Relaxed point defects in Tl2SnAs2S6 (P-3)

Each is one defect in a periodic cell, named by the atoms that it adds and removes. Nearby atoms may have rearranged, and its site needn't be the most stable one. Unless it was free, the lattice is the bulk crystal's, which may come from another functional.

One S vacancy (As10S29Sn5Tl10, charge +2), relaxed in r2SCAN+rVV10:
54
Lattice="-3.3424 -5.7893 7.1502 -10.0273 5.7893 0 -10.0273 -5.7893 -7.1502" pbc="T T T"
Sn -9.969 -5.751 -7.08
As -13.344 -3.899 -6.66
S -13.036 -1.978 -5.557
S -11.859 -5.106 -5.467
S -8.489 -4.598 -5.343
Tl -16.678 -1.942 -4.407
Tl -10.043 -1.84 -4.374
Tl -6.408 -4.107 -2.763
Tl -13.512 -3.899 -2.775
Tl -20.201 -3.635 -2.701
S -14.918 -6.54 -1.774
S -4.803 -0.699 -1.838
S -17.033 -3.85 -1.729
S -8.201 -1.464 -1.653
S -14.904 -1.171 -1.72
S -13.504 1.973 -1.67
S -13.387 -9.507 -1.586
S -11.57 -6.58 -1.596
S -8.265 -6.508 -1.597
S -11.409 -0.689 -1.454
As -16.689 -1.956 -0.56
As -3.298 -1.826 -0.604
As -13.356 -7.536 -0.522
Sn -6.57 -0.057 -0.174
Sn -16.738 -5.843 -0.105
As -9.815 -1.476 -0.127
Sn -13.418 0.015 0.035
Sn -9.969 -6.023 0.25
As -6.667 -3.83 0.415
As -10.298 2.004 0.438
As -20.105 -3.912 0.59
As -13.317 -3.886 0.554
S -8.854 0.375 1.224
S -8.589 -4.336 1.485
S -18.551 -5.198 1.579
S -5.284 -5.127 1.609
S -15.144 -4.698 1.582
S -6.354 -1.917 1.558
S -5.203 1.211 1.579
S -9.651 3.764 1.647
S -13.214 -1.944 1.684
S -11.98 1.29 1.732
S -11.787 -5 1.787
S -9.696 -7.834 1.859
Tl -16.533 -2.057 2.681
Tl -3.382 -1.869 2.688
Tl -10.311 -2.098 2.997
Tl -6.413 -3.893 4.366
Tl -13.629 -3.815 4.376
S -10.567 -3.879 5.514
S -8.191 -1.423 5.459
S -14.848 -1.052 5.458
S -11.421 -0.582 5.612
As -10.007 -1.988 6.662

One S vacancy (As10S29Sn5Tl10, charge -2), relaxed in r2SCAN+rVV10:
54
Lattice="-3.3424 -5.7893 7.1502 -10.0273 5.7893 0 -10.0273 -5.7893 -7.1502" pbc="T T T"
As -13.375 -3.836 -6.607
S -11.902 -5.137 -5.509
S -15.171 -4.48 -5.452
S -8.536 -4.482 -5.538
S -19.748 -1.904 -5.456
S -13.04 -1.898 -5.498
Tl -10.06 -1.953 -4.401
Tl -16.724 -1.882 -4.38
Tl -20.092 -3.956 -2.754
Tl -6.545 -3.681 -2.754
Tl -13.248 -3.808 -2.607
S -18.159 -0.557 -1.855
S -11.635 -7.179 -1.78
S -18.305 -6.861 -1.703
S -14.914 -6.422 -1.668
S -14.852 -1.345 -1.663
S -13.591 1.864 -1.726
S -17.138 -3.778 -1.641
S -8.178 -1.208 -1.577
S -11.615 -1.123 -1.611
S -4.768 -0.723 -1.589
As -9.928 -2.297 -0.723
As -13.42 -7.742 -0.591
As -16.795 -1.797 -0.61
As -3.29 -2.044 -0.526
Sn -10.135 -5.548 -0.135
Sn -16.741 -5.729 -0.005
Sn -13.331 -0.081 -0.018
Sn -6.641 0.026 0.045
As -20.07 -3.803 0.477
As -6.669 -3.819 0.635
As -9.899 1.944 0.563
As -13.373 -3.887 0.709
S -9.673 -7.639 1.491
S -18.604 -5.06 1.646
S -11.708 1.115 1.606
S -5.026 -4.975 1.666
S -15.321 -4.455 1.684
S -8.354 -4.657 1.831
S -13.142 -1.941 1.802
S -6.362 -1.896 1.759
S -8.403 0.808 1.763
S -11.996 -5.157 1.915
Tl -9.998 -1.887 2.426
Tl -16.714 -1.676 2.687
Tl -3.304 -2.118 2.756
Tl -6.927 -3.718 4.41
Tl -13.394 -4.109 4.461
S -11.613 -0.715 5.443
S -3.881 -3.891 5.494
S -10.229 -3.811 5.456
S -14.819 -1.398 5.536
As -10.053 -1.876 6.566
Sn -3.37 -5.787 7.14

One S vacancy (As10S29Sn5Tl10, charge -1, atomic moments summing to 0.7 μB), relaxed in r2SCAN+rVV10:
54
Lattice="-3.3424 -5.7893 7.1502 -10.0273 5.7893 0 -10.0273 -5.7893 -7.1502" pbc="T T T"
As -13.364 -3.838 -6.642
S -11.894 -5.119 -5.524
S -15.174 -4.503 -5.511
S -8.539 -4.46 -5.488
S -19.769 -1.907 -5.468
S -13.022 -1.918 -5.52
Tl -16.733 -1.946 -4.392
Tl -9.981 -1.806 -4.441
Tl -6.452 -3.732 -2.757
Tl -13.275 -3.857 -2.69
Tl -20.208 -3.801 -2.736
S -11.653 -6.848 -1.807
S -18.165 -0.544 -1.81
S -13.692 -9.587 -1.658
S -14.958 -6.425 -1.723
S -4.87 -0.826 -1.654
S -13.472 1.85 -1.736
S -17.203 -3.794 -1.639
S -14.877 -1.349 -1.647
S -11.616 -1.145 -1.6
S -8.256 -1.46 -1.473
As -13.387 -7.599 -0.614
As -3.295 -2.011 -0.569
As -16.803 -1.831 -0.587
As -10.058 -2.326 -0.495
Sn -10.029 -5.556 -0.084
Sn -13.366 -11.538 0.004
Sn -16.764 -5.765 -0.031
Sn -13.34 -0.089 -0.012
Sn -6.689 -0.035 0.043
As -20.096 -3.807 0.491
As -6.634 -3.791 0.601
As -9.94 1.928 0.573
As -13.359 -3.852 0.655
S -9.676 -7.639 1.512
S -18.612 -5.087 1.613
S -11.755 1.134 1.628
S -5.062 -5.017 1.653
S -15.245 -4.562 1.663
S -11.859 -5.018 1.831
S -8.382 -4.56 1.769
S -13.204 -1.932 1.801
S -6.313 -1.902 1.775
S -8.438 0.78 1.759
Tl -10.052 -1.878 2.62
Tl -3.295 -2.036 2.701
Tl -16.629 -1.808 2.667
Tl -6.783 -3.879 4.409
Tl -13.494 -3.993 4.486
S -10.325 -3.904 5.451
S -14.868 -1.236 5.482
S -8.246 -1.249 5.476
S -11.569 -0.713 5.49
As -10.062 -1.977 6.589

One Tl vacancy (As10S30Sn5Tl9, charge -1), relaxed in r2SCAN+rVV10:
54
Lattice="-3.3424 -5.7893 7.1502 -10.0273 5.7893 0 -10.0273 -5.7893 -7.1502" pbc="T T T"
As -13.379 -3.856 -6.634
S -11.938 -5.208 -5.555
S -15.206 -4.509 -5.472
S -8.571 -4.416 -5.548
S -12.911 -1.961 -5.523
S -19.685 -1.927 -5.51
Tl -16.693 -1.937 -4.362
Tl -20.064 -3.843 -2.761
Tl -13.172 -3.766 -2.802
Tl -6.9 -3.756 -2.819
S -17.094 -3.861 -1.652
S -10.231 -3.865 -1.689
S -8.239 -1.145 -1.682
S -11.58 -0.771 -1.696
S -13.777 1.914 -1.658
S -11.539 -7.109 -1.603
S -14.777 -6.385 -1.586
S -14.883 -1.316 -1.639
S -18.192 -0.67 -1.638
S -4.825 -0.683 -1.619
As -10.024 -1.93 -0.564
As -16.727 -1.954 -0.514
As -3.337 -1.978 -0.512
As -13.374 -7.719 -0.392
Sn -16.688 -5.807 0.003
Sn -10.045 -5.801 0.008
Sn -13.367 -0.021 -0.017
Sn -6.682 0.012 0.017
As -20.056 -3.878 0.505
As -6.716 -3.868 0.533
As -13.362 -3.848 0.507
As -10.003 1.941 0.514
S -9.601 -7.755 1.62
S -18.581 -5.164 1.64
S -11.939 -5.189 1.617
S -5.195 -5.111 1.638
S -15.233 -4.441 1.618
S -11.855 1.277 1.621
S -8.527 -4.552 1.688
S -13.025 -1.936 1.676
S -6.383 -1.944 1.665
S -8.531 0.688 1.672
Tl -10.031 -1.933 2.737
Tl -16.675 -1.915 2.786
Tl -3.372 -1.949 2.81
Tl -13.353 -4.083 4.336
Tl -6.732 -3.877 4.402
S -10.346 -3.832 5.5
S -3.76 -3.819 5.53
S -14.854 -1.36 5.511
S -8.177 -1.251 5.468
S -11.515 -0.66 5.475
As -10.01 -1.901 6.608
Sn -3.346 -5.77 7.129

One As vacancy (As9S30Sn5Tl10, charge -3), loosely relaxed in r2SCAN+rVV10:
54
Lattice="-3.3424 -5.7893 7.1502 -10.0273 5.7893 0 -10.0273 -5.7893 -7.1502" pbc="T T T"
As -13.398 -3.851 -6.59
S -11.925 -5.161 -5.492
S -8.578 -4.427 -5.549
S -13.097 -1.964 -5.378
S -19.678 -1.878 -5.412
Tl -16.668 -2.067 -4.373
Tl -10.134 -1.908 -3.899
Tl -19.937 -4.092 -2.778
Tl -6.938 -3.673 -2.718
Tl -13.247 -3.892 -2.61
S -14.889 -1.22 -1.682
S -18.24 -0.73 -1.707
S -18.255 -6.846 -1.604
S -8.116 -1.199 -1.635
S -4.583 -0.433 -1.586
S -13.967 2.056 -1.607
S -11.578 -7.387 -1.544
S -14.843 -6.468 -1.5
S -10.479 -3.909 -1.511
S -16.999 -3.841 -1.52
S -11.458 -0.537 -1.491
As -3.334 -1.914 -0.457
As -16.702 -1.844 -0.523
As -13.444 -7.877 -0.387
Sn -10.099 -5.812 -0.084
Sn -13.314 0.034 -0.085
Sn -6.668 0.006 -0.141
Sn -0.024 -0.026 0.023
Sn -16.695 -5.776 0.156
As -20.034 -3.897 0.532
As -6.686 -3.919 0.526
As -13.422 -3.859 0.603
As -9.95 1.999 0.561
Tl -9.978 -1.924 0.698
S -9.589 -7.752 1.585
S -11.965 -5.253 1.633
S -6.324 -1.943 1.562
S -11.82 1.351 1.643
S -18.618 -5.16 1.748
S -5.087 -5.038 1.652
S -8.429 -4.72 1.687
S -13.092 -1.934 1.698
S -8.399 0.818 1.662
S -5.183 1.209 1.652
S -15.236 -4.504 1.805
Tl -3.38 -2.019 2.82
Tl -16.637 -1.738 2.794
Tl -6.937 -3.549 4.319
Tl -13.21 -4.064 4.442
S -10.189 -3.758 5.396
S -3.924 -3.94 5.542
S -11.564 -0.689 5.501
S -14.772 -1.509 5.606
As -10.026 -1.893 6.6

One As vacancy (As9S30Sn5Tl10, charge -2, atomic moments summing to 0.7 μB), relaxed in r2SCAN+rVV10:
54
Lattice="-3.3424 -5.7893 7.1502 -10.0273 5.7893 0 -10.0273 -5.7893 -7.1502" pbc="T T T"
As -13.418 -3.845 -6.554
S -11.932 -5.168 -5.471
S -8.542 -4.454 -5.531
S -15.257 -4.542 -5.444
S -19.626 -1.945 -5.417
S -13.095 -1.939 -5.349
Tl -16.617 -1.927 -4.338
Tl -10.129 -1.92 -3.961
Tl -19.883 -4.133 -2.795
Tl -13.41 -3.908 -2.683
Tl -6.875 -3.814 -2.742
S -8.012 -1.26 -1.677
S -18.227 -0.728 -1.654
S -18.253 -6.839 -1.589
S -10.554 -3.987 -1.601
S -14.879 -1.224 -1.638
S -11.485 -0.4 -1.559
S -11.545 -7.439 -1.497
S -14.821 -6.479 -1.456
S -16.973 -3.84 -1.539
S -4.552 -0.401 -1.494
S -13.998 2.079 -1.54
As -16.694 -1.877 -0.475
As -3.325 -1.904 -0.376
As -13.424 -7.9 -0.35
Sn -10.094 -5.839 -0.057
Sn -6.652 0.001 -0.081
Sn -13.347 0.064 -0.036
Sn -10.032 5.735 0.047
Tl -9.993 -1.931 0.119
Sn -16.686 -5.759 0.163
As -6.697 -3.912 0.524
As -13.38 -3.844 0.548
As -10.001 1.959 0.525
As -20.01 -3.863 0.551
S -11.992 -5.282 1.584
S -8.584 -4.483 1.64
S -6.25 -1.96 1.566
S -12.836 -1.931 1.624
S -8.573 0.568 1.594
S -11.88 1.39 1.637
S -9.628 -7.724 1.655
S -5.192 -5.15 1.677
S -18.559 -5.087 1.787
S -15.21 -4.4 1.76
Tl -3.35 -1.97 2.923
Tl -16.745 -1.831 2.913
Tl -6.938 -3.552 4.317
Tl -13.148 -3.895 4.356
S -10.186 -3.779 5.46
S -11.559 -0.703 5.504
S -3.933 -3.948 5.587
S -14.788 -1.514 5.638
As -10.02 -1.879 6.636

One Sn vacancy (As10S30Sn4Tl10, charge -4), relaxed in r2SCAN+rVV10:
54
Lattice="-3.3424 -5.7893 7.1502 -10.0273 5.7893 0 -10.0273 -5.7893 -7.1502" pbc="T T T"
As -13.279 -3.861 -6.547
S -13.031 -1.843 -5.557
S -15.209 -4.477 -5.468
S -11.722 -4.874 -5.417
S -8.372 -4.734 -5.262
S -19.953 -2.032 -5.151
Tl -10.031 -2.314 -4.574
Tl -17.027 -1.731 -4.492
Tl -13.309 -3.909 -2.897
Tl -6.688 -3.786 -2.803
Tl -20.372 -4.023 -2.642
S -11.475 -6.938 -1.682
S -14.869 -6.399 -1.733
S -17.159 -3.812 -1.722
S -14.874 -1.331 -1.679
S -11.497 -0.665 -1.682
S -13.67 1.898 -1.693
S -8.117 -6.364 -1.571
S -10.363 -3.828 -1.612
S -8.189 -1.301 -1.558
S -4.933 -0.725 -1.648
As -13.356 -7.796 -0.731
As -3.255 -1.877 -0.665
As -16.705 -1.964 -0.527
As -10.058 -1.901 -0.488
Sn -16.728 -5.768 -0.103
Sn -13.365 -0.024 -0.058
Sn -10.031 -5.767 0.054
Sn -6.666 -0.023 0.1
As -13.337 -3.888 0.484
As -6.69 -3.828 0.524
As -20.139 -3.915 0.662
As -10.038 2.004 0.726
S -18.461 -5.065 1.644
S -15.206 -4.487 1.554
S -13.03 -1.962 1.609
S -15.279 0.572 1.567
S -9.729 -7.689 1.689
S -11.899 -5.127 1.678
S -8.522 -4.462 1.676
S -6.237 -1.979 1.718
S -8.524 0.609 1.729
S -11.92 1.148 1.676
Tl -3.022 -1.764 2.635
Tl -16.71 -2.004 2.8
Tl -10.083 -1.881 2.894
Tl -6.368 -4.062 4.487
Tl -13.362 -3.479 4.568
S -3.441 -3.757 5.143
S -15.023 -1.06 5.257
S -11.672 -0.915 5.411
S -8.184 -1.315 5.465
S -10.364 -3.947 5.555
As -10.116 -1.928 6.543

One Sn vacancy (As10S30Sn4Tl10, charge -3, atomic moments summing to 0.7 μB), relaxed in r2SCAN+rVV10:
54
Lattice="-3.3424 -5.7893 7.1502 -10.0273 5.7893 0 -10.0273 -5.7893 -7.1502" pbc="T T T"
As -13.293 -3.862 -6.55
S -13.026 -1.85 -5.558
S -15.212 -4.472 -5.463
S -11.745 -4.904 -5.42
S -8.395 -4.724 -5.268
S -19.977 -2.061 -5.073
Tl -10.049 -2.271 -4.55
Tl -17.016 -1.744 -4.488
Tl -13.316 -3.913 -2.88
Tl -6.704 -3.798 -2.797
Tl -20.371 -4.022 -2.621
S -11.476 -6.929 -1.685
S -14.868 -6.42 -1.734
S -17.148 -3.815 -1.721
S -14.873 -1.317 -1.697
S -11.484 -0.646 -1.684
S -13.699 1.92 -1.672
S -8.119 -6.365 -1.567
S -10.36 -3.816 -1.607
S -8.175 -1.289 -1.571
S -4.894 -0.69 -1.62
As -13.348 -7.796 -0.743
As -3.237 -1.87 -0.655
As -16.697 -1.96 -0.532
As -10.045 -1.886 -0.491
Sn -16.728 -5.772 -0.104
Sn -13.367 -0.033 -0.063
Sn -10.028 -5.758 0.06
Sn -6.666 -0.017 0.1
As -13.349 -3.904 0.486
As -6.699 -3.832 0.529
As -20.157 -3.922 0.651
As -10.047 2.006 0.738
S -18.5 -5.101 1.616
S -15.219 -4.499 1.567
S -13.033 -1.975 1.604
S -15.276 0.573 1.563
S -9.699 -7.712 1.669
S -11.912 -5.145 1.68
S -8.522 -4.475 1.694
S -6.248 -1.976 1.717
S -8.526 0.631 1.73
S -11.919 1.14 1.68
Tl -3.025 -1.767 2.617
Tl -16.694 -1.995 2.794
Tl -10.074 -1.877 2.875
Tl -6.378 -4.048 4.483
Tl -13.344 -3.52 4.545
S -3.418 -3.729 5.068
S -15 -1.069 5.263
S -11.649 -0.886 5.414
S -8.181 -1.319 5.46
S -10.368 -3.94 5.554
As -10.102 -1.928 6.545

One interstitial S atom (As10S31Sn5Tl10, charge -2), loosely relaxed in r2SCAN+rVV10:
56
Lattice="-3.3424 -5.7893 7.1502 -10.0273 5.7893 0 -10.0273 -5.7893 -7.1502" pbc="T T T"
As -13.396 -3.875 -6.573
S -11.717 -4.921 -5.561
S -13.278 -1.965 -5.413
Tl -16.837 -2.013 -4.431
Tl -10.228 -1.956 -4.393
S -8.444 -5.202 -4.132
Tl -20.161 -3.765 -2.747
Tl -13.516 -3.912 -2.633
Tl -6.359 -3.806 -2.615
S -14.975 -6.666 -1.74
S -16.828 -3.867 -1.672
S -8.193 -1.315 -1.651
S -14.905 -1.081 -1.734
S -4.915 -0.798 -1.706
S -11.48 -0.714 -1.672
S -13.338 1.929 -1.68
S -11.572 -6.872 -1.585
S -18.263 -0.796 -1.488
S -10.46 -3.856 -1.439
As -13.391 -7.757 -0.614
As -3.312 -1.893 -0.63
As -16.599 -1.945 -0.548
As -10.007 -1.898 -0.486
Sn -16.712 -5.838 0.01
Sn -6.695 -0.067 0.013
Sn -13.32 -0.021 -0.004
Sn -10.017 -5.77 0.185
As -19.758 -3.678 0.481
As -10.036 1.849 0.538
As -13.341 -3.987 0.645
As -6.693 -3.9 0.647
S -11.868 -10.114 1.203
S -13.117 -1.982 1.645
S -9.824 3.831 1.577
S -18.565 -5.059 1.677
S -5.084 -5.04 1.691
S -6.424 -1.963 1.737
S -8.463 0.747 1.69
S -5.049 0.962 1.707
S -11.788 1.131 1.718
S -9.734 -7.72 1.846
S -15.125 -4.751 1.755
S -11.83 -5.096 1.867
S -8.401 -4.695 1.856
Tl -3.272 -1.779 2.63
Tl -9.928 -1.997 2.743
Tl -16.657 -1.934 2.674
Tl -13.395 -3.734 4.448
Tl -6.536 -3.82 4.481
S -3.393 -3.832 5.289
S -15.036 -1.007 5.281
S -11.568 -0.86 5.306
S -10.267 -3.932 5.482
S -8.272 -1.183 5.453
As -10.061 -1.96 6.537
Sn -13.4 -0.083 6.939

One interstitial Tl atom (As10S30Sn5Tl11, charge +3), relaxed in r2SCAN+rVV10:
56
Lattice="-3.3424 -5.7893 7.1502 -10.0273 5.7893 0 -10.0273 -5.7893 -7.1502" pbc="T T T"
As -13.406 -3.806 -6.622
S -11.953 -5.257 -5.578
S -8.582 -4.394 -5.591
S -19.556 -1.931 -5.558
S -15.24 -4.456 -5.52
S -12.977 -1.937 -5.474
Tl -16.539 -1.898 -4.341
Tl -10.023 -1.743 -4.334
Tl -10.028 -5.793 -3.579
Tl -20.054 -4.048 -2.822
Tl -13.542 -3.885 -2.816
Tl -6.471 -3.727 -2.769
S -14.874 -6.457 -1.681
S -17.101 -3.849 -1.683
S -8.173 -1.307 -1.697
S -4.857 -0.752 -1.658
S -13.612 1.903 -1.701
S -11.472 -7.184 -1.566
S -8.102 -6.316 -1.579
S -10.525 -3.855 -1.602
S -14.84 -1.324 -1.637
S -11.442 -0.581 -1.606
As -13.453 -7.738 -0.536
As -16.675 -1.977 -0.538
As -3.348 -1.98 -0.523
As -9.981 -1.879 -0.543
Sn -16.714 -5.788 -0.004
Sn -13.377 0.012 0.018
Sn -6.672 -0.008 -0.025
Sn -10.038 -5.781 0.094
As -19.973 -3.837 0.528
As -13.369 -3.826 0.486
As -6.675 -3.808 0.517
As -10.073 1.878 0.536
S -15.224 -4.458 1.605
S -8.497 -4.506 1.649
S -13.002 -1.922 1.639
S -8.607 0.586 1.598
S -9.601 -7.735 1.669
S -18.55 -5.116 1.675
S -11.897 -5.089 1.664
S -5.164 -5.033 1.653
S -6.441 -1.9 1.693
S -11.878 1.306 1.694
Tl -3.553 -2.066 2.76
Tl -10.02 -2.006 2.8
Tl -16.599 -1.845 2.761
Tl -13.37 -3.778 4.341
Tl -6.798 -3.941 4.38
S -10.394 -3.865 5.501
S -3.77 -3.84 5.473
S -14.896 -1.284 5.495
S -8.172 -1.332 5.54
S -11.501 -0.697 5.479
As -10.029 -1.963 6.657
Sn -13.361 -0.004 7.048

One interstitial Tl atom (As10S30Sn5Tl11, charge +1), relaxed in r2SCAN+rVV10:
56
Lattice="-3.3424 -5.7893 7.1502 -10.0273 5.7893 0 -10.0273 -5.7893 -7.1502" pbc="T T T"
As -13.489 -3.805 -6.735
S -11.946 -5.147 -5.768
S -13.133 -1.953 -5.523
Tl -16.611 -1.949 -4.486
Tl -10.143 -1.842 -4.412
Tl -10.015 -5.775 -3.602
Tl -19.949 -3.95 -2.802
Tl -6.607 -3.808 -2.766
Tl -13.497 -3.822 -2.742
S -14.875 -6.485 -1.697
S -16.94 -3.834 -1.707
S -14.866 -1.224 -1.707
S -8.228 -1.238 -1.698
S -11.571 -0.683 -1.708
S -4.834 -0.678 -1.703
S -13.726 1.935 -1.67
S -11.522 -7.176 -1.424
S -8.105 -6.421 -1.441
S -10.48 -3.81 -1.435
As -3.326 -1.921 -0.582
As -13.499 -7.811 -0.517
As -16.585 -1.982 -0.492
As -10.046 -1.793 -0.499
Sn -6.673 -0.01 -0.051
Sn -16.711 -5.794 -0.043
Sn -13.378 0.002 -0.014
Sn -10.013 -5.784 0.183
As -19.918 -3.755 0.447
As -10.015 1.783 0.446
As -13.362 -3.924 0.549
As -6.689 -3.855 0.509
S -11.864 -10.184 1.36
S -9.614 3.802 1.394
S -18.542 -5.091 1.614
S -5.201 -5.125 1.628
S -13.083 -1.966 1.628
S -6.284 -1.933 1.606
S -8.482 0.675 1.646
S -11.824 1.204 1.65
S -5.193 1.246 1.625
S -9.602 -7.734 1.75
S -15.174 -4.648 1.669
S -8.509 -4.433 1.712
S -11.884 -5.124 1.761
Tl -3.365 -1.983 2.702
Tl -10.081 -1.882 2.724
Tl -16.59 -2.013 2.751
Tl -6.774 -3.81 4.321
Tl -13.347 -3.896 4.373
S -3.743 -3.842 5.345
S -11.509 -0.671 5.343
S -14.889 -1.316 5.361
S -8.219 -1.172 5.412
S -10.337 -3.835 5.456
As -10.032 -1.885 6.541
Sn -13.381 -0.005 6.919

One interstitial Tl atom (As10S30Sn5Tl11, charge +2, atomic moments summing to 0.7 μB), relaxed in r2SCAN+rVV10:
56
Lattice="-3.3424 -5.7893 7.1502 -10.0273 5.7893 0 -10.0273 -5.7893 -7.1502" pbc="T T T"
As -13.466 -3.821 -6.693
S -11.951 -5.194 -5.688
S -8.555 -4.387 -5.701
S -13.103 -1.954 -5.514
Tl -16.557 -1.946 -4.44
Tl -10.129 -1.766 -4.403
Tl -10.027 -5.784 -3.604
Tl -19.957 -4.012 -2.807
Tl -13.532 -3.845 -2.777
Tl -6.532 -3.775 -2.779
S -14.872 -6.482 -1.701
S -16.973 -3.837 -1.708
S -8.203 -1.269 -1.732
S -14.847 -1.238 -1.696
S -4.835 -0.715 -1.71
S -11.512 -0.636 -1.656
S -13.665 1.921 -1.687
S -11.498 -7.182 -1.508
S -8.099 -6.381 -1.524
S -10.5 -3.834 -1.54
As -3.333 -1.942 -0.565
As -13.474 -7.784 -0.541
As -16.609 -1.968 -0.529
As -10.003 -1.845 -0.541
Sn -6.67 -0.017 -0.07
Sn -16.712 -5.794 -0.041
Sn -13.382 0.012 0.005
Sn -10.019 -5.782 0.12
As -13.38 -3.883 0.521
As -19.952 -3.787 0.476
As -6.684 -3.842 0.493
As -10.049 1.836 0.486
S -9.565 3.834 1.48
S -18.553 -5.104 1.619
S -5.194 -5.083 1.637
S -13.084 -1.947 1.64
S -6.362 -1.921 1.619
S -8.535 0.632 1.598
S -5.203 1.243 1.622
S -9.599 -7.728 1.699
S -11.881 -5.096 1.701
S -15.19 -4.602 1.651
S -8.511 -4.457 1.663
S -11.845 1.247 1.677
Tl -16.577 -1.953 2.74
Tl -3.469 -2.023 2.71
Tl -10.083 -1.931 2.729
Tl -6.8 -3.852 4.334
Tl -13.341 -3.849 4.366
S -10.333 -3.85 5.447
S -3.759 -3.846 5.39
S -14.884 -1.306 5.415
S -8.203 -1.211 5.429
S -11.505 -0.686 5.4
As -10.012 -1.92 6.567
Sn -13.371 -0.001 6.97

One interstitial As atom (As11S30Sn5Tl10, charge +3), loosely relaxed in r2SCAN+rVV10:
56
Lattice="-3.3424 -5.7893 7.1502 -10.0273 5.7893 0 -10.0273 -5.7893 -7.1502" pbc="T T T"
As -13.432 -3.78 -6.565
S -12.031 -5.524 -5.711
S -19.52 -1.783 -5.583
S -15.236 -4.461 -5.481
S -8.82 -4.47 -5.507
S -12.895 -2.073 -5.249
Tl -9.881 -1.653 -4.361
Tl -16.579 -1.946 -4.282
As -10.179 -5.652 -4.233
Tl -20.317 -3.858 -2.926
Tl -6.7 -3.615 -2.859
Tl -13.37 -4.083 -2.73
S -10.393 -3.772 -1.761
S -18.162 -0.552 -1.797
S -13.766 1.859 -1.769
S -11.633 -7.015 -1.741
S -8.232 -1.143 -1.67
S -11.528 -0.6 -1.693
S -14.977 -6.47 -1.582
S -14.879 -1.484 -1.649
S -4.838 -0.735 -1.635
S -18.154 -7.09 -1.396
S -17.433 -3.777 -1.176
As -3.364 -2.071 -0.575
As -10.059 -1.87 -0.581
As -13.407 -7.713 -0.537
As -16.749 -1.693 -0.451
Sn -10.014 -5.748 -0.157
Sn -13.403 -0.042 -0.076
Sn -6.67 0.009 -0.007
As -19.469 -3.902 0.245
Sn -16.606 -5.909 0.278
As -13.309 -3.848 0.513
As -6.669 -3.806 0.453
As -10.019 1.878 0.564
S -9.503 -7.795 1.377
S -8.476 -4.581 1.53
S -11.731 -5.051 1.596
S -5.136 -5.015 1.595
S -12.976 -1.92 1.625
S -11.846 1.278 1.631
S -15.081 -4.53 1.749
S -6.521 -1.911 1.676
S -8.511 0.738 1.698
S -18.473 -5.113 1.841
Tl -3.671 -2.174 2.712
Tl -9.9 -1.998 2.685
Tl -16.621 -1.888 2.77
Tl -13.191 -3.871 4.367
Tl -6.9 -3.926 4.364
S -3.792 -3.809 5.405
S -14.883 -1.437 5.406
S -11.459 -0.717 5.375
S -10.249 -3.834 5.49
As -10.064 -1.945 6.689
Sn -13.369 -0.024 6.829

One interstitial As atom (As11S30Sn5Tl10, charge +2, atomic moments summing to 0.6 μB), loosely relaxed in r2SCAN+rVV10:
56
Lattice="-3.3424 -5.7893 7.1502 -10.0273 5.7893 0 -10.0273 -5.7893 -7.1502" pbc="T T T"
As -13.49 -3.824 -6.612
S -12.078 -5.509 -5.804
S -8.815 -4.534 -5.629
S -15.241 -4.477 -5.422
S -12.868 -2.111 -5.337
Tl -16.84 -1.999 -4.34
Tl -9.884 -1.723 -4.321
As -10.456 -5.104 -4.23
Tl -20.381 -3.846 -2.95
Tl -6.701 -3.656 -2.869
Tl -13.318 -3.997 -2.688
S -13.811 1.862 -1.787
S -11.576 -6.986 -1.664
S -8.165 -6.285 -1.739
S -14.911 -1.451 -1.687
S -11.536 -0.646 -1.744
S -14.93 -6.473 -1.601
S -8.207 -1.154 -1.614
S -4.819 -0.686 -1.615
S -18.189 -6.944 -1.525
S -10.415 -3.719 -1.494
S -17.413 -3.732 -1.189
As -3.355 -2.064 -0.608
As -13.375 -7.728 -0.52
As -10.052 -1.753 -0.471
As -16.749 -1.638 -0.451
Sn -13.387 -0.052 -0.11
Sn -9.982 -5.747 -0.01
Sn -6.659 0.012 0.05
Sn -16.597 -5.952 0.235
As -19.428 -3.896 0.188
As -9.957 1.829 0.44
As -6.653 -3.82 0.499
As -13.299 -3.932 0.554
S -9.441 -7.826 1.419
S -11.823 1.201 1.527
S -9.668 3.816 1.459
S -5.104 -5.052 1.595
S -12.98 -1.967 1.589
S -11.731 -5.085 1.718
S -8.43 -4.575 1.656
S -6.371 -1.931 1.692
S -8.481 0.725 1.712
S -18.505 -5.194 1.762
S -15.097 -4.6 1.759
Tl -3.504 -2.23 2.723
Tl -9.922 -1.99 2.733
Tl -16.582 -1.902 2.744
Tl -13.196 -3.875 4.361
Tl -6.843 -3.821 4.391
S -14.911 -1.417 5.329
S -11.488 -0.761 5.313
S -3.77 -3.837 5.446
S -10.216 -3.833 5.523
As -10.033 -1.892 6.64
Sn -13.358 -0.139 6.844
